Relaxed structures: Fm-3m Co(111) on P63/mmc Pt2B(0001)

4 cells of Co(111) on 3 of Pt2B(0001), with [1-10] along [1-100]; the film is strained by +2.2% and +2.2% in the plane and −2.5% along its normal. The learned potential PET-MAD placed the film on the substrate, for up to three pairs of terminations. DFT then relaxed up to 6 Å on each side of the interface, with the rest of the substrate held and the rest of the film rigid, and the same atoms of each slab alone.

The interface (B9Co24Pt18), relaxed in r2SCAN+rVV10:
51
Lattice="0 5.0633 0 -4.3849 -2.5316 0 0 0 38.4" pbc="T T F"
Pt -4.383 -0.848 6.597
Pt -2.921 1.683 6.597
Pt -1.46 4.215 6.597
B -4.38 0.843 7.939
B -1.457 0.843 7.939
B -2.918 3.375 7.939
Pt -4.381 -0.841 9.393
Pt -1.458 -0.841 9.393
Pt -2.92 1.691 9.393
Pt -2.923 -1.688 11.767
Pt -1.462 0.844 11.767
Pt 0 3.376 11.767
B -1.462 -0.844 13.153
B -2.923 1.688 13.153
B 0 1.688 13.153
Pt -2.923 -1.688 14.539
Pt -1.462 0.844 14.539
Pt 0 3.376 14.539
Pt -4.369 -0.833 16.867
Pt -2.903 1.693 16.936
Pt -1.441 4.228 16.941
B -2.915 -1.679 18.242
B -4.37 0.849 18.258
B -1.44 0.854 18.257
Pt -4.368 -0.836 19.597
Pt -1.461 -0.836 19.704
Pt -2.909 1.694 19.699
Co -2.3 0.433 21.927
Co -2.305 2.976 21.926
Co -0.068 4.236 21.927
Co -0.12 1.708 22.052
Co -3.76 -2.102 23.924
Co -1.564 -0.829 23.904
Co -3.755 0.444 23.925
Co -1.592 1.705 23.925
Co -3.032 -0.828 25.921
Co -0.844 0.438 25.92
Co -3.037 1.704 25.933
Co -0.844 2.97 25.922
Co -2.306 0.437 27.917
Co -0.113 1.703 27.917
Co -2.306 2.969 27.917
Co -0.113 4.234 27.917
Co -3.767 -2.095 29.889
Co -1.575 -0.829 29.889
Co -3.767 0.437 29.889
Co -1.575 1.703 29.889
Co -3.036 -0.829 31.862
Co -0.844 0.437 31.862
Co -3.036 1.703 31.862
Co -0.844 2.969 31.862

The strained slab of Fm-3m Co(111) alone (Co24), relaxed in r2SCAN+rVV10:
24
Lattice="0 5.0633 0 -4.3849 -2.5316 0 0 0 23.04" pbc="T T F"
Co -2.31 0.432 6.589
Co -0.118 1.698 6.589
Co -2.31 2.964 6.589
Co -0.118 4.23 6.589
Co -3.771 -2.098 8.498
Co -1.578 -0.832 8.498
Co -3.771 0.434 8.498
Co -1.578 1.7 8.498
Co -3.038 -0.829 10.517
Co -0.845 0.437 10.517
Co -3.038 1.703 10.517
Co -0.845 2.969 10.517
Co -2.306 0.439 12.506
Co -0.114 1.704 12.506
Co -2.306 2.97 12.506
Co -0.114 4.236 12.506
Co -3.768 -2.093 14.479
Co -1.576 -0.827 14.479
Co -3.768 0.439 14.479
Co -1.576 1.704 14.479
Co -3.037 -0.827 16.451
Co -0.845 0.439 16.451
Co -3.037 1.704 16.451
Co -0.845 2.97 16.451
